Relaxed structures from a DFT study of Cu substituting for Al at the Σ3 (112)[1-10] symmetric tilt grain boundary in CsCl-type RuAl

They can include metastable forms and reference structures, such as a clean host or a free molecule. Learned potentials proposed many of the starting structures, and made any amorphous part.

A bicrystal and its third vector (Al87CuRu88), relaxed in r2SCAN:
176
Lattice="8.4373 5.1668 -0.0035 -8.4373 5.1668 -0.0035 0 -0.0181 27.0477" pbc="T T T"
Al 1.053 0.949 -0.002
Ru -3.165 3.513 0.003
Ru 1.054 3.514 0
Ru 5.273 3.514 0.003
Al -3.165 6.116 -0.002
Al 1.055 6.116 -0.002
Al 5.273 6.116 0.001
Ru 1.054 8.68 0
Ru -5.274 5.131 1.258
Ru -1.055 5.131 1.258
Ru 3.163 5.13 1.255
Ru 7.382 5.13 1.259
Al -1.056 2.568 1.364
Al 3.163 2.568 1.361
Al -1.055 7.734 1.361
Al 3.164 7.734 1.361
Ru 1.053 1.675 2.455
Al -3.165 4.267 2.523
Al 1.054 4.264 2.517
Al 5.273 4.266 2.521
Ru -3.165 6.843 2.454
Ru 1.055 6.842 2.455
Ru 5.273 6.844 2.456
Al 1.054 9.431 2.517
Al -1.056 0.873 3.748
Ru -5.272 3.45 3.739
Ru -1.057 3.45 3.739
Ru 3.164 3.45 3.736
Al -5.273 6.039 3.741
Al -1.056 6.039 3.745
Al 3.164 6.039 3.745
Ru -1.056 8.617 3.736
Al -3.165 2.566 4.927
Al 1.054 2.568 4.919
Ru -7.384 5.159 4.934
Ru -3.165 5.159 4.939
Ru 1.054 5.159 4.93
Ru 5.273 5.156 4.937
Al -3.165 7.733 4.92
Al 1.054 7.734 4.919
Ru -1.054 1.732 6.171
Al -5.274 4.318 6.169
Al -1.055 4.318 6.169
Al 3.164 4.317 6.168
Ru -5.272 6.9 6.165
Ru -1.057 6.9 6.168
Ru 3.162 6.899 6.168
Al -1.056 9.484 6.168
Al 1.056 0.846 7.362
Ru -3.165 3.437 7.371
Ru 1.052 3.432 7.363
Ru 5.273 3.427 7.371
Al -3.165 6.022 7.383
Al 1.052 6.013 7.362
Al 5.273 6.016 7.364
Ru 1.056 8.598 7.363
Al -1.058 2.6 8.612
Al 3.167 2.596 8.611
Ru -5.27 5.176 8.593
Ru -1.06 5.176 8.597
Ru 3.161 5.174 8.599
Ru 7.384 5.174 8.599
Al -1.059 7.763 8.611
Al 3.166 7.767 8.608
Ru 1.05 1.719 9.791
Al -3.165 4.304 9.794
Al 1.051 4.292 9.777
Al 5.273 4.299 9.79
Ru 1.058 6.885 9.791
Ru 5.273 6.89 9.798
Al 1.057 9.459 9.777
Ru -3.165 6.904 9.852
Al -1.058 0.898 11.007
Al -5.285 6.064 11.002
Al -1.044 6.064 11.005
Al 3.166 6.065 11.004
Ru -5.272 3.488 11.079
Ru -1.058 3.488 11.079
Ru 3.173 3.482 11.075
Ru -1.065 8.649 11.075
Al -3.165 2.613 12.177
Al 1.051 2.589 12.16
Al 1.057 7.756 12.16
Ru -7.399 5.186 12.259
Ru -3.165 5.245 12.273
Ru 1.07 5.186 12.262
Ru 5.272 5.2 12.254
Cu -3.165 7.803 12.298
Ru -1.06 1.633 13.523
Al -5.278 4.201 13.526
Al -1.051 4.201 13.526
Al 3.182 4.192 13.522
Ru -5.292 6.793 13.506
Ru -1.038 6.793 13.509
Ru 3.168 6.8 13.519
Al -1.074 9.358 13.522
Ru -7.392 5.175 14.762
Ru -3.165 5.154 14.778
Ru 1.063 5.175 14.765
Ru 5.272 5.172 14.777
Al -3.165 7.727 14.834
Al -3.165 2.557 14.891
Al 1.057 2.567 14.88
Al 1.051 7.734 14.88
Al -1.057 0.868 16.037
Ru -5.272 3.459 15.974
Ru -1.057 3.459 15.974
Ru 3.168 3.454 15.971
Al -5.277 6.034 16.019
Al -1.053 6.034 16.023
Al 3.165 6.035 16.034
Ru -1.06 8.621 15.971
Ru -3.165 6.849 17.234
Ru 1.055 1.682 17.252
Al -3.165 4.259 17.273
Al 1.054 4.259 17.255
Al 5.273 4.259 17.263
Ru 1.053 6.849 17.252
Ru 5.273 6.849 17.256
Al 1.053 9.426 17.255
Al -1.055 2.565 18.439
Al 3.167 2.563 18.434
Ru -5.276 5.142 18.44
Ru -1.054 5.142 18.443
Ru 3.161 5.139 18.446
Ru 7.384 5.139 18.446
Al -1.059 7.73 18.434
Al 3.163 7.732 18.436
Al 1.054 0.813 19.685
Ru -3.165 3.398 19.688
Ru 1.055 3.398 19.679
Ru 5.273 3.397 19.684
Al -3.165 5.983 19.675
Al 1.054 5.98 19.685
Al 5.273 5.979 19.683
Ru 1.053 8.565 19.679
Ru -1.056 1.702 20.883
Al -5.275 4.287 20.881
Al -1.055 4.287 20.881
Al 3.163 4.286 20.878
Ru -5.273 6.868 20.875
Ru -1.056 6.868 20.879
Ru 3.164 6.869 20.879
Al -1.055 9.453 20.878
Al -3.165 2.535 22.132
Al 1.053 2.535 22.125
Ru -7.383 5.125 22.119
Ru -3.165 5.127 22.116
Ru 1.054 5.125 22.116
Ru 5.273 5.126 22.118
Al -3.165 7.702 22.126
Al 1.055 7.701 22.124
Al -1.055 0.839 23.305
Ru -5.274 3.417 23.314
Ru -1.055 3.417 23.314
Ru 3.162 3.417 23.31
Al -5.274 6.006 23.298
Al -1.056 6.006 23.302
Al 3.163 6.006 23.301
Ru -1.055 8.584 23.31
Al -3.165 4.232 24.532
Al 1.054 4.231 24.53
Al 5.273 4.231 24.531
Al 1.054 9.398 24.53
Ru 1.053 1.642 24.591
Ru -3.165 6.809 24.591
Ru 1.054 6.809 24.591
Ru 5.273 6.809 24.593
Al -1.056 2.535 25.688
Al 3.163 2.534 25.684
Al -1.055 7.701 25.684
Al 3.163 7.702 25.685
Ru -5.274 5.098 25.795
Ru -1.056 5.098 25.795
Ru 3.164 5.096 25.791
Ru 7.381 5.096 25.795

A bicrystal and its third vector (Al43CuRu44), relaxed in r2SCAN:
88
Lattice="4.2186 5.1668 -0.0053 -4.2186 5.1668 -0.0053 0 -0.0279 27.0219" pbc="T T T"
Ru 1.055 3.517 0.004
Al -3.164 6.119 -0.004
Al 1.055 6.119 0.002
Ru 1.055 8.683 0.003
Ru -1.054 5.134 1.263
Ru 3.163 5.134 1.258
Al -1.055 2.57 1.368
Al -1.054 7.737 1.357
Ru 1.055 1.678 2.456
Al -3.164 4.267 2.527
Al 1.055 4.266 2.52
Ru 1.054 6.845 2.458
Ru -1.056 3.45 3.743
Al -1.055 6.04 3.742
Al 3.164 6.04 3.747
Ru -1.054 8.617 3.733
Al 1.055 2.566 4.921
Ru -3.164 5.159 4.94
Ru 1.055 5.155 4.934
Al 1.054 7.733 4.925
Ru -1.052 1.73 6.176
Al -1.057 4.316 6.173
Al 3.166 4.316 6.168
Ru -1.057 6.897 6.165
Ru 1.054 3.432 7.364
Al -3.164 6.024 7.378
Al 1.054 6.014 7.362
Ru 1.054 8.6 7.37
Al -1.045 2.599 8.614
Ru -1.059 5.178 8.591
Ru 3.168 5.178 8.597
Al -1.065 7.766 8.604
Al -3.164 4.303 9.785
Al 1.055 4.299 9.775
Ru 1.054 6.896 9.789
Ru 1.054 1.74 9.854
Al -1.046 6.06 10.993
Al 3.155 6.06 10.998
Ru -1.046 3.479 11.078
Ru -1.064 8.646 11.068
Ru -3.164 5.215 12.246
Ru 1.054 5.181 12.243
Al 1.054 7.765 12.158
Cu 1.054 2.619 12.3
Ru -1.071 1.611 13.504
Al -1.044 4.178 13.517
Al 3.153 4.178 13.512
Ru -1.039 6.777 13.493
Al 1.054 2.55 14.824
Ru -3.164 5.141 14.75
Ru 1.054 5.16 14.753
Al 1.054 7.704 14.867
Ru -1.053 8.603 15.948
Ru -1.057 3.437 15.959
Al -1.053 6.015 16.001
Al 3.162 6.015 16.007
Ru 1.054 1.664 17.217
Al 1.054 4.24 17.233
Ru 1.054 6.831 17.238
Al -3.164 4.241 17.252
Al -1.052 2.546 18.42
Ru -1.054 5.123 18.418
Ru 3.163 5.123 18.423
Al -1.058 7.713 18.409
Ru 1.054 3.38 19.657
Al -3.164 5.963 19.653
Al 1.054 5.961 19.666
Ru 1.054 8.546 19.663
Ru -1.055 1.686 20.863
Al -1.054 4.27 20.861
Al 3.163 4.27 20.855
Ru -1.055 6.853 20.852
Al 1.054 2.518 22.103
Ru -3.164 5.109 22.099
Ru 1.054 5.108 22.096
Al 1.054 7.684 22.106
Ru -1.054 3.402 23.293
Al -1.055 5.991 23.275
Al 3.164 5.991 23.281
Ru -1.055 8.569 23.283
Al -3.164 4.216 24.514
Al 1.055 4.216 24.51
Ru 1.055 1.627 24.569
Ru 1.054 6.793 24.57
Al -1.055 2.521 25.669
Al -1.054 7.688 25.658
Ru -1.055 5.084 25.775
Ru 3.164 5.084 25.77
